Relaxed structures from a DFT study of the intrinsic stacking fault on (111) in a random zinc-blende Al0.5In0.5As alloy

They can include metastable forms and reference structures, such as a clean host or a free molecule. Learned potentials proposed many of the starting structures, and made any amorphous part.

The alloy (36 Al, 72 As and 36 In atoms), relaxed in r2SCAN:
144
Lattice="12.4907 -7.2115 0 0 14.4231 0 0 -2.4038 20.4206" pbc="T T T"
In 4.199 -2.414 0.389
In 8.376 -2.396 0.385
Al 10.389 1.166 0.408
In 6.284 1.254 0.428
Al 4.175 4.812 0.401
Al 8.326 4.759 0.429
In 12.385 4.765 0.389
Al 2.014 8.338 0.414
In 6.26 8.363 0.41
Al 10.44 -6.017 0.487
Al 12.476 -2.366 0.45
In 2.078 1.287 0.486
As 12.338 -2.43 2.932
As 10.248 1.111 2.902
As 4.203 4.666 2.863
As 8.44 4.683 2.925
As 2.065 8.407 2.859
As 10.518 -6.054 2.959
As 4.287 -2.305 3.013
As 8.3 -2.284 3.018
As 12.364 4.88 3.007
As 6.294 8.389 3.006
As 6.233 1.191 3.077
As 2.084 1.381 3.117
Al 12.454 -4.751 3.809
In 2.067 -1.15 3.815
Al 10.357 -1.197 3.795
Al 4.207 2.405 3.82
Al 8.293 2.353 3.817
In 12.4 2.376 3.759
In 2.082 5.944 3.775
Al 10.353 6.031 3.793
In 8.395 -4.767 3.877
Al 6.285 -1.165 3.875
In 6.292 5.917 3.855
In 4.177 9.631 3.865
As 12.365 -4.647 6.279
As 6.339 -1.325 6.348
As 10.311 -1.24 6.285
As 8.193 2.3 6.312
As 4.282 2.469 6.278
As 10.23 6.107 6.267
As 2.058 -1.205 6.414
As 12.481 2.417 6.364
As 2.241 6.091 6.4
As 8.319 -4.808 6.51
As 6.267 5.981 6.504
As 4.332 9.536 6.497
Al 8.303 -0.057 7.14
In 12.405 -7.122 7.184
Al 10.334 -3.558 7.179
In 4.228 0.006 7.207
In 12.485 -0.038 7.215
In 2.116 3.609 7.232
Al 6.256 3.601 7.208
In 10.309 3.628 7.158
Al 8.268 7.252 7.221
Al 6.301 -3.624 7.296
Al 4.252 7.2 7.293
In 2.154 10.762 7.314
As 10.313 -3.491 9.643
As 8.303 -0.128 9.614
As 6.126 3.612 9.683
As 8.218 7.325 9.681
As 6.252 -3.597 9.801
As 4.051 -0.105 9.828
As 0.073 0.127 9.812
As 10.394 3.643 9.769
As 4.197 7.198 9.781
As 0.161 7.282 9.831
As 2.208 3.515 9.87
As 2.233 10.729 9.937
Al 4.221 -2.422 10.64
Al 8.31 -2.403 10.582
In 6.218 1.142 10.619
In 10.386 1.154 10.598
In 0.016 4.789 10.607
Al 4.175 4.833 10.594
In 8.244 4.873 10.607
Al 6.216 8.441 10.591
In 0.065 12.055 10.65
In 10.362 -5.92 10.664
Al 2.127 1.174 10.682
Al 2.194 8.379 10.669
As 4.239 -2.285 13.104
As 8.447 -2.349 13.098
As 4.153 4.906 13.076
As 2.179 8.336 13.15
As 6.272 8.339 13.089
As 12.354 -2.511 13.211
As 2.118 1.07 13.173
As 10.268 1.139 13.219
As 8.309 4.96 13.232
As 10.386 -5.969 13.32
As 6.261 1.087 13.256
As 12.486 4.926 13.266
Al 12.489 -7.157 14.011
In 6.312 -3.6 14.027
Al 4.194 -0.016 14.046
In 2.069 3.58 14.008
Al 4.231 7.213 13.964
Al 8.311 7.27 14.031
In 2.155 10.839 14.02
Al 10.358 -3.599 14.07
Al 8.299 -0.058 14.073
In 12.458 -0.046 14.079
In 6.226 3.604 14.052
In 10.378 3.606 14.073
As 12.487 -7.178 16.463
As 8.228 7.249 16.511
As 4.294 7.262 16.451
As 10.365 -3.454 16.562
As 4.276 -0.049 16.551
As 8.294 -0.029 16.578
As 1.929 3.71 16.629
As 2.245 10.872 16.649
As 6.295 -3.584 16.688
As 12.382 -0.046 16.72
As 10.424 3.423 16.684
As 6.214 3.458 16.671
In 10.378 -5.953 17.427
Al 4.251 -2.373 17.42
Al 8.327 -2.361 17.416
Al 6.269 1.137 17.443
Al 6.259 8.45 17.358
In 0.027 12.026 17.435
Al 12.4 -2.382 17.5
Al 10.328 1.096 17.476
In 2.117 1.223 17.451
In 4.135 4.83 17.475
In 8.331 4.779 17.495
In 2.12 8.378 17.45
As 6.288 8.374 19.811
As 4.162 -2.357 19.878
As 8.426 -2.346 19.876
As 6.238 1.34 19.935
As 12.433 -2.422 20.014
As 10.248 1.075 19.952
As 12.422 4.867 20.047
As 10.545 -6.093 20.064
As 2.074 1.368 20.08
As 8.47 4.725 20.127
As 4.046 4.755 20.097
As 2.061 8.265 20.068

The alloy (36 Al, 72 As and 36 In atoms), relaxed in r2SCAN:
144
Lattice="12.4907 -7.2115 0 0 14.4231 0 2.0818 1.2019 20.4225" pbc="T T T"
In 8.38 -2.399 0.381
Al 10.393 1.171 0.401
In 6.284 1.251 0.418
Al 4.172 4.813 0.4
Al 8.333 4.76 0.428
In 12.391 4.767 0.393
Al 2.02 8.341 0.408
In 6.262 8.354 0.413
In 4.199 12.008 0.396
Al 12.475 -2.366 0.451
In 2.078 1.294 0.49
Al 10.438 8.411 0.488
As 12.334 -2.434 2.933
As 10.248 1.11 2.893
As 4.2 4.659 2.862
As 8.439 4.679 2.924
As 2.065 8.406 2.851
As 8.295 -2.293 3.017
As 12.365 4.879 3.01
As 6.297 8.389 3.01
As 10.515 8.368 2.959
As 4.29 12.111 3.022
As 6.227 1.188 3.069
As 2.079 1.38 3.119
Al 12.45 -4.753 3.813
Al 10.349 -1.199 3.784
Al 8.289 2.346 3.807
Al 4.203 2.398 3.825
In 12.4 2.373 3.752
In 2.082 5.944 3.764
In 6.29 5.918 3.847
Al 10.35 6.031 3.792
In 2.072 13.273 3.815
Al 6.286 -1.162 3.88
In 4.176 9.621 3.87
In 8.398 9.651 3.896
As 12.367 -4.651 6.284
As 10.301 -1.239 6.271
As 8.186 2.296 6.299
As 4.274 2.462 6.286
As 10.226 6.111 6.266
As 6.346 -1.311 6.358
As 12.485 2.416 6.355
As 2.242 6.105 6.386
As 2.069 13.224 6.414
As 6.264 5.991 6.494
As 4.332 9.529 6.502
As 8.331 9.614 6.533
In 10.305 3.623 7.123
Al 10.349 -3.545 7.19
Al 8.313 -0.05 7.165
In 4.231 0.001 7.245
In 12.472 -0.047 7.188
In 2.111 3.63 7.222
Al 6.252 3.611 7.178
Al 8.263 7.243 7.241
In 12.409 7.29 7.184
Al 4.249 7.192 7.313
In 2.156 10.766 7.305
Al 6.3 10.805 7.278
As 6.121 3.628 9.638
As 10.339 -3.463 9.656
As 8.329 -0.117 9.654
As 10.378 3.631 9.727
As 8.201 7.296 9.711
As 12.63 0.05 9.793
As 4.184 7.18 9.813
As 12.568 7.311 9.811
As 6.243 10.833 9.768
As 4.056 -0.115 9.879
As 2.194 3.541 9.858
As 2.222 10.727 9.926
Al 8.299 -2.418 10.569
Al 2.114 1.205 10.649
In 6.231 1.184 10.592
In 10.424 1.18 10.646
Al 4.186 4.798 10.624
In 8.242 4.826 10.627
In 12.526 4.807 10.64
Al 2.149 8.371 10.626
Al 6.2 8.463 10.576
In 10.365 8.508 10.601
In 12.521 -2.4 10.699
Al 4.215 11.967 10.666
As 8.359 -2.477 13.076
As 2.08 1.314 13.114
As 4.211 4.683 13.13
As 1.955 8.307 13.08
As 6.221 8.521 13.062
As 4.264 11.955 13.146
As 6.324 1.328 13.211
As 10.393 8.569 13.23
As 12.48 -2.383 13.346
As 10.52 1.246 13.288
As 8.319 4.697 13.261
As 12.356 4.75 13.253
Al 10.392 -3.55 14.04
In 4.203 0.032 14.016
Al 2.099 3.633 13.966
In 4.133 7.192 13.982
In 8.298 7.219 14.039
Al 6.314 10.825 13.954
In 8.376 -0.026 14.098
Al 12.492 -0.002 14.075
Al 6.264 3.613 14.077
Al 10.37 3.576 14.11
In 12.484 7.232 14.056
In 2.062 10.749 14.056
As 2.092 3.62 16.428
As 6.377 10.871 16.444
As 10.309 -3.562 16.518
As 4.312 0.056 16.644
As 12.474 0.149 16.567
As 6.356 3.567 16.576
As 10.372 3.593 16.606
As 4.008 7.316 16.608
As 8.37 0.014 16.744
As 12.517 7.043 16.67
As 8.298 7.072 16.661
As 1.976 10.759 16.703
Al 8.337 -2.375 17.38
In 12.48 -2.358 17.411
Al 6.319 1.234 17.429
Al 10.422 1.245 17.412
In 4.189 4.832 17.446
In 4.197 11.982 17.44
In 2.11 1.213 17.451
Al 12.421 4.712 17.467
Al 8.348 4.758 17.46
Al 2.003 8.434 17.511
In 6.215 8.437 17.463
In 10.418 8.388 17.489
As 8.369 -2.452 19.828
As 6.235 1.248 19.886
As 10.515 1.259 19.874
As 12.34 4.688 19.946
As 8.322 4.952 19.946
As 14.521 1.186 20.02
As 14.504 -5.945 20.059
As 12.632 -2.487 20.054
As 4.152 4.978 20.076
As 10.556 8.33 20.124
As 6.129 8.36 20.089
As 4.146 11.873 20.061

The alloy (36 Al, 72 As and 36 In atoms), relaxed in r2SCAN:
144
Lattice="12.4907 -7.2115 0 0 14.4231 0 -2.0818 1.2019 20.4209" pbc="T T T"
In 4.208 -2.419 0.379
In 8.378 -2.388 0.391
Al 10.388 1.172 0.405
In 6.292 1.259 0.419
Al 4.17 4.81 0.4
Al 8.327 4.766 0.433
In 12.387 4.766 0.398
Al 2.021 8.339 0.405
In 6.265 8.363 0.413
Al 10.434 -6.017 0.494
In 2.072 1.292 0.484
Al -0.011 4.841 0.453
As 10.249 1.11 2.898
As 4.203 4.659 2.862
As 8.441 4.684 2.928
As -0.151 4.776 2.937
As 2.07 8.408 2.85
As 10.516 -6.058 2.965
As 4.295 -2.315 3.006
As 8.302 -2.286 3.025
As 6.304 8.39 3.009
As -0.122 12.088 3.016
As 6.238 1.191 3.068
As 2.078 1.381 3.112
Al 10.359 -1.196 3.795
In 2.079 -1.148 3.806
Al 4.206 2.395 3.813
Al 8.296 2.353 3.815
Al -0.042 2.457 3.818
In 2.084 5.948 3.766
Al 10.354 6.029 3.799
In -0.089 9.58 3.758
In 8.401 -4.767 3.896
Al 6.284 -1.162 3.87
In 6.289 5.918 3.85
In 4.183 9.622 3.867
As 6.335 -1.314 6.342
As 10.308 -1.233 6.285
As 8.194 2.303 6.309
As 4.274 2.456 6.27
As -0.136 2.561 6.29
As 10.225 6.114 6.272
As 2.071 -1.191 6.405
As 2.239 6.11 6.388
As -0.015 9.623 6.363
As 8.326 -4.802 6.532
As 6.258 5.987 6.499
As 4.334 9.529 6.5
Al 8.298 -0.055 7.143
Al 10.337 -3.538 7.204
In 4.233 0.003 7.246
In -0.08 0.078 7.191
In 2.112 3.625 7.194
Al 6.246 3.601 7.176
In 10.31 3.635 7.154
In -0.008 7.168 7.228
Al 8.257 7.249 7.232
Al 6.299 -3.613 7.282
Al 4.246 7.194 7.317
In 2.153 10.771 7.278
As 8.295 -0.128 9.619
As 6.108 3.605 9.637
As 10.324 -3.455 9.677
As 8.2 7.306 9.695
As 6.246 -3.581 9.777
As 0.089 0.102 9.82
As 2.207 3.531 9.82
As 10.397 3.652 9.766
As 4.187 7.182 9.82
As 0.159 7.265 9.844
As 4.067 -0.111 9.88
As 2.231 10.736 9.89
In 10.367 -5.92 10.593
Al 8.287 -2.397 10.606
Al 2.131 1.213 10.644
In 6.234 1.174 10.638
In 10.383 1.162 10.576
Al 4.177 4.792 10.61
In 8.217 4.834 10.591
Al 6.204 8.47 10.575
In 0.052 4.78 10.678
Al 2.177 8.406 10.653
In 0.076 12.028 10.68
Al 4.209 11.972 10.66
As 8.319 -2.37 13.142
As 2.143 1.314 13.11
As 4.178 4.68 13.111
As 2.071 8.5 13.122
As 6.236 8.559 13.059
As 4.199 11.935 13.141
As 10.392 -5.884 13.22
As 10.268 1.101 13.191
As 8.183 4.756 13.213
As 6.375 1.254 13.275
As 0.03 4.669 13.311
As 0.083 11.956 13.307
Al 6.268 -3.571 13.964
Al 10.371 -3.56 13.998
Al 2.14 3.587 14.044
In -0.027 7.2 14.037
In 4.18 7.187 13.987
In 8.278 7.231 14.035
Al 2.158 10.807 14.009
In 4.207 -0.004 14.065
Al 8.309 -0.035 14.074
In 0.049 0.058 14.058
Al 6.203 3.587 14.076
In 10.346 3.551 14.11
As 10.385 -3.575 16.452
As 6.165 10.842 16.459
As 2.217 10.864 16.485
As 8.296 0.123 16.567
As 2.217 3.561 16.551
As 6.206 3.59 16.579
As 4.154 7.06 16.62
As 4.203 0.016 16.717
As 0.154 0.077 16.679
As 10.283 3.551 16.746
As 8.339 7.034 16.651
As -0.153 7.328 16.653
In 10.416 -5.995 17.443
Al 4.199 -2.38 17.351
In 8.289 -2.366 17.445
Al 2.17 1.242 17.44
Al 6.251 1.242 17.396
In 0.032 4.824 17.424
In 0.029 11.99 17.447
Al 10.312 1.215 17.523
Al 8.237 4.714 17.476
Al 4.195 4.757 17.451
In 2.077 8.421 17.47
In 6.255 8.386 17.481
As 4.222 11.975 19.806
As 2.08 1.254 19.893
As 6.35 1.264 19.862
As 4.157 4.957 19.939
As 10.35 1.183 20.029
As 8.166 4.691 19.954
As 10.332 -5.949 20.053
As 8.46 -2.488 20.077
As -0.009 4.973 20.062
As 6.388 8.333 20.117
As 1.973 8.357 20.094
As -0.021 11.874 20.066

The alloy (36 Al, 72 As and 36 In atoms), relaxed in r2SCAN:
144
Lattice="12.4907 -7.2115 0 0 14.4231 0 2.0818 1.2019 20.423" pbc="T T T"
In 8.377 -2.394 0.426
Al 12.477 -2.356 0.448
In 6.264 1.241 0.417
Al 10.391 1.163 0.385
Al 4.171 4.818 0.417
Al 8.335 4.763 0.431
In 12.396 4.774 0.415
Al 2.035 8.341 0.412
In 6.267 8.356 0.391
In 4.196 12.008 0.38
In 2.071 1.286 0.484
Al 10.433 8.407 0.48
As 12.337 -2.424 2.933
As 10.248 1.104 2.881
As 4.199 4.669 2.879
As 8.446 4.686 2.926
As 2.078 8.403 2.854
As 12.372 4.882 3.03
As 6.304 8.386 2.989
As 10.516 8.362 2.953
As 4.29 12.116 3.01
As 8.299 -2.287 3.054
As 6.225 1.187 3.068
As 2.08 1.38 3.11
In 12.403 2.364 3.739
Al 12.449 -4.75 3.799
Al 10.359 -1.192 3.803
Al 8.292 2.347 3.796
Al 4.201 2.399 3.822
In 2.079 5.949 3.787
Al 10.354 6.032 3.806
In 2.08 13.279 3.823
Al 6.277 -1.16 3.89
In 6.296 5.921 3.85
In 4.19 9.624 3.857
In 8.399 9.644 3.892
As 12.361 -4.648 6.268
As 10.309 -1.232 6.293
As 8.185 2.293 6.289
As 12.485 2.405 6.342
As 4.268 2.454 6.283
As 10.226 6.111 6.281
As 6.331 -1.313 6.367
As 2.236 6.107 6.412
As 2.068 13.234 6.42
As 6.266 5.987 6.497
As 4.341 9.527 6.488
As 8.323 9.61 6.528
In 10.31 3.613 7.118
Al 10.341 -3.551 7.179
Al 8.302 -0.052 7.156
In 12.477 -0.035 7.24
In 2.105 3.62 7.216
Al 6.248 3.602 7.17
Al 8.26 7.246 7.25
In 12.407 7.304 7.187
In 4.226 0.005 7.274
Al 4.258 7.196 7.311
In 2.159 10.765 7.268
Al 6.3 10.802 7.288
As 10.332 -3.483 9.641
As 8.31 -0.118 9.64
As 6.118 3.618 9.629
As 10.4 3.618 9.721
As 8.204 7.303 9.722
As 2.188 3.535 9.85
As 4.209 7.193 9.81
As 12.577 7.338 9.817
As 6.25 10.833 9.785
As 4.06 -0.102 9.914
As 12.642 0.074 9.857
As 2.239 10.737 9.88
Al 8.311 -2.415 10.559
In 6.235 1.188 10.625
In 10.387 1.167 10.649
Al 4.173 4.807 10.581
In 8.252 4.818 10.575
In 12.555 4.823 10.582
Al 2.196 8.402 10.624
Al 6.214 8.47 10.615
In 10.364 8.498 10.628
In 12.508 -2.412 10.661
Al 2.119 1.216 10.69
Al 4.214 11.968 10.661
As 8.435 -2.442 13.055
As 4.177 4.696 13.057
As 2.204 8.448 13.076
As 6.285 8.535 13.115
As 4.198 11.912 13.13
As 2.074 1.335 13.168
As 8.334 4.657 13.185
As 12.473 4.795 13.176
As 12.363 -2.429 13.283
As 10.275 1.115 13.284
As 6.254 1.311 13.255
As 10.384 8.538 13.264
Al 12.474 -4.776 14.006
In 6.305 -1.21 14.014
Al 10.349 -1.227 14.048
Al 4.17 2.416 13.993
In 2.092 5.999 13.998
In 6.256 6.019 13.986
Al 4.192 9.591 13.979
Al 8.326 9.69 13.994
In 2.1 13.244 14.033
In 12.499 2.339 14.065
Al 8.309 2.383 14.122
In 10.373 6.025 14.072
As 12.497 -4.792 16.454
As 10.298 -1.107 16.537
As 4.283 2.356 16.478
As 4.032 9.524 16.463
As 8.316 9.765 16.489
As 8.352 2.421 16.623
As 6.407 5.954 16.608
As 2.097 6.139 16.626
As 6.322 -1.14 16.654
As 12.478 2.359 16.71
As 10.405 5.865 16.696
As 1.942 13.122 16.662
In 12.453 -2.363 17.443
Al 8.34 -2.348 17.377
In 2.106 1.203 17.422
Al 6.3 1.229 17.378
Al 10.388 1.218 17.406
In 6.227 8.433 17.428
In 10.405 8.396 17.447
In 4.163 11.969 17.441
Al 12.434 4.713 17.49
In 4.206 4.819 17.47
Al 8.364 4.764 17.487
Al 2.049 8.434 17.491
As 8.386 -2.437 19.834
As 6.219 1.244 19.852
As 10.494 1.246 19.878
As 14.498 -5.949 20.041
As 12.349 4.69 19.971
As 8.317 4.952 19.975
As 2.05 8.411 20.01
As 12.62 -2.481 20.085
As 4.156 4.977 20.099
As 10.557 8.327 20.093
As 6.135 8.356 20.066
As 4.135 11.87 20.069

The alloy (36 Al, 72 As and 36 In atoms), relaxed in r2SCAN:
144
Lattice="12.4907 -7.2115 0 0 14.4231 0 -2.0818 1.2019 20.4198" pbc="T T T"
In 4.199 -2.412 0.397
In 8.376 -2.386 0.406
In 6.271 1.249 0.429
Al 10.383 1.162 0.393
Al 4.168 4.811 0.411
Al 8.335 4.758 0.43
In 12.38 4.78 0.41
Al 2.023 8.337 0.391
In 6.278 8.35 0.41
Al 10.434 -6.021 0.49
In 2.066 1.299 0.464
Al -0.013 4.854 0.459
As 2.07 8.4 2.839
As 10.248 1.105 2.887
As 4.196 4.662 2.874
As 8.444 4.685 2.927
As -0.152 4.786 2.942
As 10.513 -6.063 2.96
As 4.289 -2.307 3.022
As 8.301 -2.284 3.041
As 6.305 8.385 3.005
As -0.127 12.094 3.028
As 6.228 1.188 3.076
As 2.076 1.381 3.095
In -0.087 9.577 3.742
Al 10.359 -1.192 3.807
In 2.073 -1.142 3.817
Al 8.295 2.349 3.802
Al 4.197 2.395 3.818
Al -0.042 2.458 3.801
In 2.081 5.951 3.784
Al 10.35 6.031 3.812
In 8.399 -4.772 3.894
Al 6.281 -1.162 3.888
In 6.292 5.916 3.851
In 4.18 9.62 3.855
As 10.315 -1.23 6.299
As 8.197 2.296 6.293
As 4.271 2.455 6.276
As -0.128 2.559 6.27
As 10.23 6.112 6.286
As -0.005 9.615 6.347
As 6.335 -1.316 6.363
As 2.072 -1.194 6.416
As 2.241 6.107 6.407
As 6.27 5.986 6.498
As 4.339 9.527 6.488
As 8.329 9.61 6.529
In 10.317 3.619 7.133
Al 10.344 -3.549 7.182
Al 8.3 -0.052 7.154
In -0.075 0.088 7.19
In 2.106 3.62 7.207
Al 6.254 3.599 7.162
Al 6.302 -3.624 7.284
In 4.229 0.006 7.262
In -0.004 7.175 7.251
Al 4.258 7.196 7.309
Al 8.264 7.246 7.252
In 2.156 10.762 7.278
As 10.327 -3.478 9.645
As 8.291 -0.114 9.635
As 6.12 3.612 9.618
As 10.404 3.633 9.74
As 8.208 7.304 9.726
As 6.249 -3.597 9.78
As 0.091 0.124 9.82
As 2.183 3.538 9.838
As 4.202 7.188 9.808
As 4.053 -0.101 9.9
As 0.156 7.281 9.873
As 2.227 10.73 9.893
In 10.375 -5.921 10.626
Al 8.303 -2.408 10.558
In 6.218 1.191 10.635
In 10.378 1.166 10.616
Al 4.178 4.797 10.561
In 8.241 4.819 10.582
Al 6.207 8.46 10.607
In 0.068 12.044 10.629
Al 4.211 11.968 10.634
Al 2.122 1.224 10.683
In 0.015 4.792 10.672
Al 2.202 8.397 10.657
As 4.196 4.675 13.025
As 8.43 -2.433 13.056
As 2.224 8.444 13.122
As 6.281 8.516 13.104
As 4.204 11.92 13.091
As 10.253 1.109 13.239
As 2.086 1.352 13.161
As 8.319 4.656 13.195
As -0.001 12.027 13.234
As 10.409 -5.877 13.26
As 6.232 1.315 13.27
As -0.12 4.77 13.299
Al 8.327 -4.744 13.935
In 6.292 -1.208 14.016
Al 10.357 -1.219 14.028
In 2.146 -1.149 14.035
Al 0.008 2.426 14.05
Al 4.159 2.431 14.042
In 2.125 5.962 13.983
In 6.234 6.006 14.014
In -0.023 9.532 14.023
Al 4.224 9.628 13.988
Al 8.301 2.369 14.107
In 10.35 6.036 14.074
As 8.306 -4.763 16.399
As 10.398 -1.08 16.506
As 0.129 2.331 16.517
As 4.173 9.751 16.482
As 4.183 2.429 16.566
As 8.306 2.375 16.601
As 2.259 5.935 16.605
As -0.124 9.513 16.646
As 2.174 -1.13 16.671
As 6.157 -1.101 16.652
As 6.233 5.874 16.653
As 10.246 5.915 16.694
In 10.396 -5.99 17.402
Al 4.182 -2.362 17.387
Al 2.158 1.232 17.399
Al 6.228 1.254 17.386
In 0.021 4.828 17.421
In 6.254 8.395 17.442
In 8.316 -2.368 17.467
Al 10.33 1.196 17.476
Al 8.248 4.706 17.472
Al 4.209 4.755 17.476
In 2.106 8.404 17.458
In -0.003 12.001 17.469
As 4.215 11.975 19.843
As 2.067 1.249 19.867
As 6.328 1.263 19.863
As 10.328 -5.943 20.027
As 10.351 1.185 19.999
As 8.176 4.68 19.957
As 4.157 4.951 19.964
As 8.465 -2.487 20.099
As -0.017 4.991 20.062
As 6.4 8.322 20.088
As 1.983 8.351 20.089
As -0.033 11.885 20.093

The alloy (36 Al, 72 As and 36 In atoms), relaxed in r2SCAN:
144
Lattice="12.4907 -7.2115 0 0 14.4231 0 0 -2.4038 20.4188" pbc="T T T"
In 4.204 -2.421 0.432
In 8.376 -2.385 0.436
Al 10.391 1.167 0.389
In 6.277 1.253 0.396
Al 8.329 4.748 0.437
Al 4.175 4.811 0.433
In 12.383 4.757 0.415
Al 2.022 8.339 0.385
In 6.267 8.368 0.371
Al 10.435 -6.017 0.48
Al 12.474 -2.347 0.456
In 2.078 1.293 0.465
As 2.069 8.402 2.836
As 12.341 -2.423 2.938
As 10.25 1.107 2.885
As 4.204 4.661 2.889
As 8.444 4.676 2.931
As 10.514 -6.06 2.954
As 4.287 -2.313 3.047
As 12.364 4.872 3.031
As 6.3 8.39 2.976
As 8.299 -2.286 3.062
As 6.23 1.19 3.055
As 2.082 1.382 3.097
Al 12.452 -4.753 3.797
Al 10.363 -1.189 3.804
In 2.067 -1.14 3.82
Al 8.293 2.344 3.805
Al 4.205 2.392 3.822
In 12.404 2.36 3.753
In 6.299 5.926 3.847
In 2.083 5.953 3.783
Al 10.352 6.03 3.805
In 8.394 -4.782 3.889
Al 6.28 -1.154 3.892
In 4.182 9.61 3.861
As 12.363 -4.648 6.266
As 10.318 -1.224 6.294
As 8.192 2.295 6.297
As 4.274 2.454 6.28
As 10.228 6.111 6.283
As 6.332 -1.307 6.366
As 2.064 -1.191 6.419
As 12.484 2.41 6.355
As 2.242 6.111 6.408
As 8.325 -4.815 6.523
As 6.269 5.991 6.497
As 4.341 9.526 6.491
In 10.31 3.619 7.141
In 12.408 -7.118 7.194
Al 10.339 -3.547 7.167
Al 8.305 -0.053 7.153
In 12.489 -0.031 7.249
In 2.109 3.622 7.206
Al 6.252 3.604 7.169
Al 6.304 -3.619 7.278
In 4.22 0.006 7.267
Al 4.259 7.197 7.317
Al 8.265 7.245 7.255
In 2.16 10.763 7.278
As 10.321 -3.477 9.625
As 8.305 -0.126 9.633
As 6.116 3.612 9.627
As 10.397 3.617 9.75
As 8.21 7.295 9.729
As 6.255 -3.594 9.773
As 0.079 0.12 9.824
As 2.19 3.533 9.839
As 4.209 7.188 9.817
As 4.043 -0.105 9.905
As 0.166 7.285 9.869
As 2.241 10.724 9.892
In 10.366 -5.908 10.624
Al 4.221 -2.457 10.64
Al 8.306 -2.415 10.565
In 10.387 1.149 10.635
In 6.225 1.174 10.607
In 0.013 4.791 10.633
Al 4.175 4.801 10.581
In 8.238 4.812 10.601
Al 6.218 8.468 10.603
In 0.073 12.03 10.605
Al 2.107 1.221 10.691
Al 2.21 8.396 10.671
As 4.218 -2.504 13.099
As 8.425 -2.436 13.071
As 4.181 4.693 13.054
As 2.227 8.442 13.14
As 6.292 8.538 13.096
As 12.35 -2.438 13.245
As 6.243 1.292 13.232
As 2.064 1.356 13.173
As 8.309 4.653 13.218
As 0.008 12.012 13.204
As 10.389 -5.845 13.257
As 10.266 1.082 13.263
Al 8.314 -4.728 13.999
Al 12.473 -4.75 14.048
In 2.147 -1.158 14.014
In 12.469 2.321 14.044
Al 4.177 2.41 13.982
In 2.073 5.956 13.994
In 6.231 6.04 14.014
In 10.369 6.057 13.993
Al 4.235 9.625 13.996
Al 10.357 -1.253 14.063
In 6.298 -1.21 14.051
Al 8.3 2.34 14.087
As 8.214 -4.683 16.499
As 4.325 2.345 16.46
As 0.012 2.53 16.522
As 4.242 9.688 16.499
As 2.225 -1.252 16.639
As 10.372 -1.247 16.568
As 8.325 2.258 16.565
As 1.955 5.925 16.62
As 10.4 6.05 16.592
As 6.233 6.155 16.645
As 6.275 -1.19 16.708
As 12.345 2.288 16.672
Al 4.241 -2.414 17.41
Al 8.325 -2.377 17.403
Al 10.328 1.087 17.441
Al 6.279 1.185 17.433
In 2.133 1.258 17.45
In 2.109 8.403 17.449
Al 6.247 8.511 17.358
In 10.369 -5.916 17.453
Al 12.413 -2.396 17.455
In 8.326 4.75 17.483
In 4.146 4.772 17.462
In 0.016 12.002 17.453
As 6.3 8.407 19.821
As 4.152 -2.387 19.876
As 8.429 -2.359 19.871
As 10.253 1.075 19.934
As 6.23 1.363 19.934
As 12.435 -2.411 19.983
As 10.538 -6.074 20.091
As 2.074 1.392 20.084
As 4.053 4.732 20.09
As 8.475 4.701 20.118
As 12.419 4.855 20.067
As 2.066 8.28 20.076
